Relaxed surfaces of KBi5Nb4O18 (Cm)

Miller indices refer to the conventional cell with roughly a = 5.6 Å, b = 25.3 Å, c = 5.6 Å, beta = 91.0°. A slab's termination, or an adsorbate's site, needn't be the most stable one. Unless it was free, the lattice is the bulk crystal's, which may come from another functional.

A (261) slab (25 Bi, 5 K, 20 Nb and 90 O atoms), relaxed in r2SCAN with the first 63 atoms held:
140
Lattice="12.5965 0 0 3.828 14.5723 0 0 0 28.5639" pbc="T T F"
O 2.349 2.953 11.932
O 3.109 10.912 12.03
Bi 12.977 4.27 12.133
O 2.01 5.696 12.078
O 8.308 5.696 12.078
O 0.294 1.059 12.284
O 6.855 0.622 12.369
O 7.166 8.534 12.373
O 9.144 10.626 12.371
O 5.89 3.327 12.579
Nb 2.419 1.242 12.677
Nb 11.269 10.882 12.722
K 8.771 13.332 12.673
O 14.81 13.464 12.896
Bi 4.041 4.792 12.996
O 5.714 6.232 13.026
O 12.012 6.266 13.007
Bi 14.253 7.687 12.982
O 13.042 11.339 12.957
O 10.152 1.428 13.132
O 6.406 11.19 13.104
O 4.191 1.227 13.191
O 5.973 13.801 13.467
Nb 6.228 1.859 13.687
Nb 15.078 11.467 13.75
Bi 12.904 13.991 13.789
Bi 5.317 8.189 13.857
O 11.199 9.402 13.858
O 9.923 4.206 14.057
O 3.286 6.949 14.203
O 9.584 6.948 14.203
O 10.683 12.165 14.155
Bi 7.955 5.523 14.258
O 7.868 2.312 14.409
O 1.833 1.875 14.494
O 14.74 9.786 14.498
O 4.122 11.879 14.496
O 13.464 4.58 14.704
K 12.517 0.013 14.798
Nb 9.993 2.495 14.802
Nb 6.247 12.134 14.847
O 5.96 0.144 15.021
Bi 11.615 6.045 15.121
O 6.99 7.518 15.132
Bi 9.231 8.94 15.107
O 8.019 12.592 15.082
O 13.288 7.485 15.151
O 13.98 12.442 15.229
O 11.765 2.479 15.316
O 5.13 2.68 15.257
O 9.72 0.481 15.592
Nb 1.206 3.111 15.812
Bi 4.054 0.671 15.914
Nb 10.056 12.72 15.875
Bi 12.891 9.442 15.982
O 6.177 10.654 15.983
O 4.901 5.458 16.182
O 4.562 8.201 16.328
O 10.86 8.201 16.328
O 5.661 13.418 16.28
Bi 2.932 6.775 16.383
O 2.846 3.565 16.534
O 9.718 11.039 16.623
O 13.463 7.539 7.792
O 11.796 9.781 8.38
K 14.117 12.485 8.908
O 11.61 13.249 8.946
Nb 13.035 8.552 9.101
Bi 10.355 10.945 9.483
O 14.756 9.501 9.563
O 7.018 1.342 9.898
O 8.659 9.519 9.982
O 7.255 4.243 10.061
O 15.852 13.972 10.167
Bi 5.641 2.951 10.293
O 5.316 9.933 10.284
O 10.824 2.13 10.537
O 12.388 7.382 10.458
Nb 11.448 14.188 10.483
O 7.292 11.931 10.738
Nb 3.637 9.601 10.771
Bi 6.554 6.248 10.935
O 10.771 4.935 10.96
O 4.723 5.03 10.979
O 11.44 9.988 11.033
O 2.663 0.182 11.119
O 13.173 14.349 11.089
Bi 9.277 3.467 11.25
Nb 11.343 0.5 11.391
Nb 7.655 10.153 11.43
O 10.824 12.57 11.403
Bi 5.554 12.871 11.489
Bi 10.56 6.98 11.58
O 3.699 8.099 11.814
O 11.753 13.149 16.608
O 9.378 2.963 16.719
O 8.815 5.832 16.71
Nb 13.829 13.509 16.768
Nb 4.93 3.71 17.003
O 15.632 13.643 17.12
Bi 6.419 7.376 17.218
O 0.839 1.628 17.291
O 12.686 4.38 17.281
O 8.293 8.665 17.282
O 14.414 8.661 17.295
Bi 4.387 10.242 17.305
K 7.291 1.18 17.398
O 9.097 13.757 17.364
O 4.657 1.862 17.664
O 6.859 3.907 17.707
Nb 8.749 4.367 17.721
Bi 7.821 10.581 18.124
Nb 5.039 13.751 18.089
Bi 11.651 1.591 18.397
Bi 10.336 8.013 18.438
O 5.943 9.288 18.376
O 12.028 9.49 18.445
O 5.051 12.045 18.637
O 13.439 13.164 18.618
O 4.286 4.396 18.748
O 10.154 4.669 18.95
O 6.649 14.398 18.944
Nb 12.304 4.825 18.992
O 12.173 6.707 19.037
O 3.273 7.292 19.018
O 15.034 10.583 19.203
Bi 11.098 11.402 19.174
Nb 8.586 14.122 19.181
O 0.05 0.049 19.395
Bi 13.974 8.711 19.356
O 9.551 9.89 19.373
K 2.439 2.35 19.499
O 12.25 3.039 19.772
O 1.488 4.962 19.809
Nb 3.298 5.612 19.838
O 8.958 12.49 19.887
O 5.827 0.681 19.97
Bi 14.372 12.215 20.283
O 12.588 11.24 20.697
O 3.897 5.694 21.455

A (131) slab (15 Bi, 3 K, 12 Nb and 54 O atoms), relaxed in r2SCAN with the first 34 atoms held:
84
Lattice="7.9658 0 0 -2.0344 13.85 0 0 0 27.1552" pbc="T T F"
O 0.219 2.659 11.549
O 3.969 12.211 11.452
O 2.428 4.461 11.951
Bi 3.702 0 12.099
O 4.405 9.445 12.123
K -1.967 13.83 12.142
O 6.027 4.303 12.304
O 0.038 9.277 12.47
O 3.997 6.612 12.815
O 6.003 1.549 12.937
O -0.11 6.548 12.908
Nb 0.041 11.055 13.037
Nb 4.019 11.062 12.98
O 6.188 11.361 13.031
O 2.538 1.83 13.06
Bi 5.822 7.808 13.149
O 2.196 10.913 13.244
Bi 1.649 7.745 13.312
O 0.408 13.093 13.722
Bi 3.844 4.728 13.865
Bi -0.328 4.644 14.018
O 4.188 12.868 14.205
O 0.256 0.886 14.604
O 2.02 5.753 14.566
O 5.879 5.723 14.675
Nb 2.076 1.077 14.842
Nb 6.054 1.117 14.8
O 4.515 10.288 14.851
O 0.014 10.563 14.987
O 4.23 1.011 15.084
O 6.44 2.813 15.487
Bi 5.679 12.202 15.634
O 0.451 7.798 15.658
K 2.045 12.182 15.677
O 4.334 13.736 7.757
O 1.611 0.324 8.085
K 3.961 1.783 8.272
Bi -0.118 1.871 8.529
O 0.506 11.253 8.59
O 3.796 10.981 9.03
Nb 3.998 12.932 9.324
O 1.702 2.936 9.364
Nb -0.095 12.907 9.36
O 6.498 3.492 9.531
O 3.806 8.219 9.492
O -0.019 8.472 9.5
O 2.163 13.281 9.54
O 6.11 12.43 9.698
Bi 5.222 9.68 9.912
Bi 1.478 9.97 9.91
O 6.721 0.933 10.124
Bi -0.085 6.605 10.432
Bi 3.793 6.396 10.593
O 2.117 0.56 10.766
O 4.206 2.439 10.936
O 5.91 7.312 11.086
Nb 2.022 2.769 11.226
Nb 6.053 2.779 11.208
O 1.877 7.245 11.187
O 0.539 11.768 11.281
O 2.151 2.565 15.951
O -0.006 4.969 16.283
O 3.865 4.903 16.425
O -0.038 13.569 16.37
O 4.045 7.658 16.475
Nb 4.093 9.522 16.544
Nb 0.07 9.565 16.537
O 6.526 0.101 16.583
Bi 1.863 6.138 16.703
O 2.263 9.611 16.697
Bi 5.744 5.987 16.869
O 6.233 9.22 16.878
O 4.442 11.317 17.325
Bi -0.286 3.159 17.517
Bi 3.391 3.048 17.714
O 0.237 11.069 17.694
O 6.013 4.226 18.125
O 1.737 4.206 18.193
Nb 0.102 13.185 18.201
O 2.293 12.954 18.429
Nb 4.143 13.359 18.374
O 2.36 1.06 18.682
O -1.711 12.953 18.66
O 6.237 1.04 19.189

A (13-1) slab (15 Bi, 3 K, 12 Nb and 54 O atoms), relaxed in r2SCAN with the first 34 atoms held:
84
Lattice="7.8016 0 0 1.9942 13.9025 0 0 0 27.3974" pbc="T T F"
K 0.049 0.029 11.636
O 2.285 4.484 11.555
O 8.151 9.473 11.724
Bi 5.894 13.782 11.951
O 5.984 11.417 12.115
O 1.899 1.785 12.278
O 6.182 2.066 12.425
Nb 3.958 11.129 12.511
Nb 7.913 11.148 12.514
O 7.623 6.519 12.561
O 3.833 6.482 12.681
O 2.087 11.471 12.714
O 7.675 13.235 13.1
Bi 1.569 7.589 13.253
O 4.306 13.146 13.287
Bi 5.643 7.517 13.431
O 3.99 1.243 13.889
Bi 3.505 4.486 13.982
Bi 7.578 4.393 14.149
O 4.247 10.323 14.149
O 7.894 0.744 14.225
O 7.765 10.614 14.275
Nb 1.964 1.117 14.362
Nb 5.919 1.103 14.35
O 1.757 5.698 14.376
O 5.769 5.627 14.48
O 1.872 2.934 14.798
O 7.738 7.934 14.973
O 6.157 2.773 15.151
K 5.915 12.22 15.233
O 4.221 7.762 15.32
Bi 1.964 12.07 15.547
O 2.054 9.705 15.711
O 5.77 0.074 15.874
O 8.062 11.373 7.886
Bi 7.967 1.748 8.258
O 4.034 11.234 8.256
O 2.158 13.464 8.316
O 6.027 13.25 8.667
Nb 7.949 12.824 8.822
Nb 4.123 12.875 8.887
O 3.62 8.084 9.035
O 7.715 8.112 9.118
O 1.932 1.308 9.267
O 6.22 1.264 9.375
Bi 5.258 9.244 9.588
Bi 1.581 9.194 9.756
O 7.986 3.05 10.112
Bi 7.567 6.34 10.382
O 4.006 2.549 10.499
Bi 3.745 6.258 10.5
O 8.139 12.216 10.517
O 5.66 7.401 10.724
O 3.979 12.539 10.659
Nb 2.09 2.811 10.826
Nb 5.9 2.759 10.76
O 5.809 4.561 10.871
O 1.837 7.322 10.869
O 3.936 9.707 11.26
O 2.331 0.519 16.029
O 3.698 4.916 16.08
O 7.673 4.92 16.187
Nb 3.977 9.372 16.337
Nb 7.844 9.354 16.282
O 5.948 9.686 16.389
Bi 5.586 5.842 16.746
O 3.741 11.5 16.709
Bi 1.789 5.646 16.949
O 8.179 11.383 16.891
Bi 6.989 2.483 17.498
O 2.026 13.36 17.461
Bi 3.225 2.186 17.608
O 8.178 8.396 17.729
O 1.804 3.779 17.891
O 5.628 3.998 17.856
O 3.647 8.647 17.9
O 5.889 12.889 17.89
Nb 7.799 13.051 18.101
Nb 3.921 12.979 18.177
O 5.646 1.158 18.377
O 2.083 0.967 18.771
K 1.843 10.086 19.452
O 3.616 12.061 19.6
O 8.124 12.349 19.642

A (010) slab (5 Bi, 1 K, 4 Nb and 18 O atoms), relaxed in r2SCAN+rVV10 with the first 10 atoms held:
28
Lattice="5.5151 0 0 -0.0943 5.5341 0 0 0 26.2503" pbc="T T F"
O 2.392 0.213 11.768
O 0.13 3.015 11.773
Bi -0.024 5.25 12.742
Bi 2.538 2.494 12.762
O 1.224 1.304 14.03
O 3.981 1.304 13.965
O 1.293 4.061 14.016
O 4.05 4.061 13.98
Bi 5.295 2.494 15.233
Bi 2.734 5.25 15.253
K -0.018 5.51 7.597
O 2.895 0.453 7.907
O 4.987 2.862 7.865
Bi 2.921 2.556 7.959
O 1.494 4.054 9.503
O 0.99 1.318 9.692
Nb 2.752 0.017 9.941
Nb -0.045 2.815 9.928
O 3.617 1.96 9.967
O 4.252 4.622 9.976
O 5.175 0.172 16.163
O 2.867 2.934 16.17
Nb 5.426 0.077 17.986
Nb 2.692 2.845 17.999
O 1.198 4.346 18.102
O 1.204 1.59 18.212
O 3.994 1.576 18.391
O 3.927 4.359 18.455

A (010) slab (5 Bi, 1 K, 4 Nb and 18 O atoms), relaxed in r2SCAN+rVV10 with the first 16 atoms held:
28
Lattice="5.5151 0 0 -0.0943 5.5341 0 0 0 28.0599" pbc="T T F"
O 1.426 4.557 11.848
Nb 5.488 0.052 11.868
O 1 1.844 11.939
Nb 2.706 2.855 11.883
O 3.875 1.444 12.152
O 4.162 4.177 12.285
K 2.753 0.049 14.03
O 0.104 0.401 14.03
Bi 0.125 2.573 14.03
O 2.284 2.918 14.03
O 4.162 4.177 15.775
O 3.875 1.444 15.908
O 1 1.844 16.121
Nb 5.488 0.052 16.192
Nb 2.706 2.855 16.177
O 1.426 4.557 16.212
O 3.854 1.481 7.698
O 4.231 4.252 7.674
Bi 4.951 2.74 8.841
Bi 3.053 5.453 8.807
O 3.111 2.996 10.045
O 4.954 0.137 10.068
O 4.954 0.137 17.992
O 3.111 2.996 18.015
Bi 4.951 2.74 19.219
Bi 3.053 5.453 19.253
O 3.854 1.481 20.362
O 4.231 4.252 20.386

A (151) slab (20 Bi, 4 K, 16 Nb and 72 O atoms), relaxed in r2SCAN+rVV10 with the first 48 atoms held:
112
Lattice="7.8799 0 0 1.9353 15.7607 0 0 0 28.0202" pbc="T T F"
O 1.906 0.95 11.748
O 4.308 13.869 11.746
O 7.793 10.887 11.918
O 3.943 10.972 11.89
O 7.887 13.615 12.064
O 8.071 5.128 12.279
Bi 3.843 8.884 12.507
Bi 5.806 12.024 12.497
Nb 2.014 5.227 12.589
Nb 5.944 5.265 12.566
Bi 7.602 8.769 12.624
Bi 1.686 11.939 12.638
Bi 7.607 2.39 12.738
K 3.963 2.36 12.776
O 4.121 5.063 12.857
Nb 3.954 15.234 12.965
Nb 7.903 15.22 13.008
O 6.08 15.545 13.027
O 2.13 15.001 13.232
O 1.98 9.731 13.378
O 5.83 9.725 13.468
O 6.299 6.781 13.591
O 1.906 3.703 13.892
O 1.997 6.535 13.914
O 6.313 1.308 14.128
O 6.472 3.981 14.097
O 2.171 0.97 14.562
O 4.481 14.063 14.584
O 8.262 11.489 14.802
O 7.795 14.33 14.804
O 7.897 8.592 14.946
O 3.867 8.507 14.974
O 3.96 11.235 15.12
O 4.145 2.748 15.336
Nb 5.968 2.847 15.645
Nb 2.018 2.885 15.622
Bi 7.797 6.504 15.563
Bi 1.88 9.645 15.553
Bi 3.676 6.389 15.68
Bi 5.639 9.56 15.694
Bi 3.681 0.01 15.794
K 1.972 15.741 15.832
O 8.074 2.683 15.913
Nb 7.907 12.854 16.021
Nb 3.977 12.84 16.064
O 2.154 13.165 16.083
O 6.084 12.621 16.288
O 5.934 7.351 16.434
K 8.027 4.484 7.917
O 2.122 9.227 7.931
O 2.183 6.198 8.368
O 2.358 3.233 8.513
O 5.721 3.502 8.662
O 4.596 7.682 8.689
O 6.39 0.6 8.766
O 3.751 13.189 8.93
O 7.879 13.507 8.987
Nb 1.969 7.95 9.119
O 1.807 0.244 9.17
O 7.854 7.819 9.185
Bi 3.441 4.898 9.531
Bi 7.816 11.514 9.511
Bi 3.711 11.138 9.638
Nb 6.036 7.637 9.736
Bi 5.186 14.459 9.676
Nb 5.892 2.153 9.804
Bi 9.366 14.874 9.761
Nb 1.995 2.053 9.912
O 4.086 1.694 10.13
O 8.028 2.357 10.072
O 1.856 11.923 10.445
O 5.871 12.052 10.36
O 2.549 9.013 10.6
O 5.835 6.094 10.792
O 5.838 9.021 10.917
O 2.408 3.666 11.135
O 2.499 6.321 11.07
O 6.512 0.602 11.532
O 6.038 3.343 11.567
O 1.867 7.348 16.539
O 2.386 4.339 16.776
O 5.881 1.283 17.026
O 6.043 4.152 16.993
O 2.601 1.629 17.08
O 4.339 14.719 17.206
O 8.109 11.057 17.516
O 4.007 9.21 17.631
O 8.114 13.945 17.738
O 3.923 6.27 17.984
O 7.797 6.285 18.029
O 3.887 12.105 17.963
O 0.257 0.27 18.633
Nb 2.105 0.792 18.67
Bi 3.543 4.227 18.722
Bi 5.867 7.169 18.674
Bi 7.417 4.123 18.759
Bi 1.805 7.215 18.759
Nb 5.918 0.704 18.894
Nb 3.977 10.508 18.875
O 3.991 0.337 19.097
Nb 7.82 10.562 19.243
K 5.933 13.474 19.221
Bi 9.439 13.667 19.325
O 7.927 8.719 19.425
O 5.839 10.611 19.515
O 1.975 2.291 19.6
O 1.906 5.213 19.55
O 5.86 5.223 19.612
O 6.135 2.298 19.651
O 2.343 10.369 19.68
O 8.154 12.137 20.214
O 8.198 15.081 20.198

A (010) slab (10 Bi, 2 K, 8 Nb and 36 O atoms), relaxed in r2SCAN+rVV10 with the first 34 atoms held:
56
Lattice="5.5151 0 0 -0.0943 5.5341 0 0 0 38.6854" pbc="T T F"
Bi -0.024 5.25 12.742
Bi 2.538 2.494 12.762
O 1.224 1.304 14.03
O 3.981 1.304 13.965
O 1.293 4.061 14.016
O 4.05 4.061 13.98
Bi 5.295 2.494 15.233
Bi 2.734 5.25 15.253
O 5.149 0.213 16.227
O 2.888 3.015 16.222
O 1.426 4.557 18.033
Nb 5.488 0.052 18.053
O 1 1.844 18.124
Nb 2.706 2.855 18.068
O 3.875 1.444 18.337
O 4.162 4.177 18.47
K 2.753 0.049 20.215
O 0.104 0.401 20.215
Bi 0.125 2.573 20.215
O 2.284 2.918 20.215
O 4.162 4.177 21.96
O 3.875 1.444 22.093
O 1 1.844 22.306
Nb 5.488 0.052 22.377
Nb 2.706 2.855 22.362
O 1.426 4.557 22.397
O 5.149 0.213 24.203
O 2.888 3.015 24.208
Bi 5.295 2.494 25.197
Bi 2.734 5.25 25.178
O 1.224 1.304 26.4
O 1.293 4.061 26.415
O 3.981 1.304 26.465
O 4.05 4.061 26.451
K -0.018 5.526 7.579
O 4.991 2.874 7.846
O 2.892 0.47 7.886
Bi 2.924 2.573 7.939
O 1.496 4.067 9.482
O 0.99 1.331 9.676
Nb 2.753 0.03 9.918
O 3.615 1.976 9.946
Nb -0.045 2.829 9.907
O 4.254 4.638 9.949
O 2.4 0.224 11.746
O 0.123 3.034 11.754
Bi 2.542 2.527 27.668
Bi -0.027 5.286 27.681
O 2.407 0.166 28.587
O 0.119 2.922 28.595
Nb 2.665 0.071 30.409
Nb 5.45 2.839 30.422
O 3.951 4.337 30.514
O 3.965 1.582 30.628
O 1.24 1.573 30.82
O 1.166 4.356 30.881
